Relaxed structures: KAlSeS

The Se and S atoms of KAlSeS were arranged in different patterns on the sites that they share. All patterns used one cell of 16 atoms with 8 of these sites, and the atoms and the lattice relaxed.

KAlSeS (P-1), P-1 order with 71% unlike pairs, relaxed in HSE06 (VASP):
{"group": "P-1", "cell": {"a": 5.967, "b": 6.906, "c": 6.911, "alpha": 106.96, "beta": 106.44, "gamma": 108.15}, "sites": [["Al", "2i", 0.2582, 0.5087, 0.4967], ["K", "2i", 0.2369, 0.1363, 0.858], ["S", "2i", 0.367, 0.2183, 0.4378], ["Se", "2i", 0.1359, 0.5858, 0.802]]}

KAlSeS (P-1), P-1 order with 71% unlike pairs, relaxed in PBEsol (VASP):
{"group": "P-1", "cell": {"a": 5.934, "b": 6.702, "c": 6.757, "alpha": 107.83, "beta": 107.35, "gamma": 106.27}, "sites": [["Al", "2i", 0.2577, 0.496, 0.5092], ["K", "2i", 0.238, 0.8606, 0.1328], ["S", "2i", 0.3674, 0.43, 0.2089], ["Se", "2i", 0.1357, 0.8146, 0.5862]]}

KAlSeS (P-1), P-1 order with 71% unlike pairs, relaxed in r2SCAN (VASP):
{"group": "P-1", "cell": {"a": 5.918, "b": 6.816, "c": 6.87, "alpha": 109.43, "beta": 107.52, "gamma": 105.43}, "sites": [["Al", "2i", 0.258, 0.498, 0.5109], ["K", "2i", 0.2168, 0.8752, 0.1599], ["S", "2i", 0.3769, 0.4598, 0.2221], ["Se", "2i", 0.1415, 0.8155, 0.618]]}

KAlSeS (P1), relaxed in PBEsol (VASP):
16
Lattice="1.0674 -5.432 5.1873 1.0842 5.4167 5.1675 -7.901 -0.0123 0.0057" pbc="T T T"
Al -4.664 0.083 1.286
S -6.471 -1.159 1.845
S -4.332 1.191 3.234
Al -6.119 -0.085 3.796
K -6.032 3.937 3.898
K -2.342 -1.471 4.039
S -3.931 -4.29 4.499
Se -0.115 1.232 4.457
Se -5.65 -1.319 5.807
Se -1.68 4.136 5.897
K 0.282 -3.984 6.504
Al 0.366 0.033 6.465
K -3.686 1.482 6.532
S -1.414 -1.197 7.119
Se 0.837 1.284 8.449
Al -1.044 -0.093 9.057

KAlSeS (P1), relaxed in r2SCAN (VASP):
16
Lattice="1.094 -5.5331 5.2 1.0951 5.5066 5.1719 -7.9529 -0.001 -0.0121" pbc="T T T"
Al -4.691 0.09 1.277
S -6.483 -1.156 1.842
S -4.379 1.208 3.215
Al -6.149 -0.077 3.784
K -6.086 3.998 3.891
K -2.363 -1.515 4.049
S -3.926 -4.395 4.504
Se -0.098 1.206 4.466
Se -5.681 -1.301 5.794
Se -1.694 4.247 5.895
K 0.317 -4.04 6.511
Al 0.383 0.022 6.474
K -3.688 1.526 6.522
S -1.381 -1.212 7.139
Se 0.84 1.277 8.45
Al -1.031 -0.098 9.066

KAlSeS (P-1), P-1 order with 43% unlike pairs, relaxed in PBEsol (VASP):
{"group": "P-1", "cell": {"a": 7.56, "b": 7.565, "c": 7.939, "alpha": 98.25, "beta": 97.82, "gamma": 91.52}, "sites": [["Al", "2i", 0.1133, 0.1309, 0.6236], ["Al", "2i", 0.3764, 0.368, 0.8731], ["K", "2i", 0.0076, 0.7486, 0.8715], ["K", "2i", 0.4904, 0.7712, 0.6287], ["S", "2i", 0.176, 0.9571, 0.384], ["S", "2i", 0.2855, 0.0788, 0.8669], ["Se", "2i", 0.1998, 0.4361, 0.6178], ["Se", "2i", 0.3145, 0.5535, 0.128]]}

KAlSeS (P-1), P-1 order with 43% unlike pairs, relaxed in r2SCAN (VASP):
{"group": "P-1", "cell": {"a": 7.639, "b": 7.64, "c": 7.98, "alpha": 98.31, "beta": 98.07, "gamma": 92.35}, "sites": [["Al", "2i", 0.1139, 0.1302, 0.6236], ["Al", "2i", 0.3766, 0.3678, 0.8727], ["K", "2i", 0.0081, 0.7458, 0.8679], ["K", "2i", 0.4899, 0.7736, 0.6316], ["S", "2i", 0.1732, 0.957, 0.3865], ["S", "2i", 0.2837, 0.0819, 0.8666], ["Se", "2i", 0.2032, 0.4318, 0.6178], ["Se", "2i", 0.3169, 0.5533, 0.124]]}
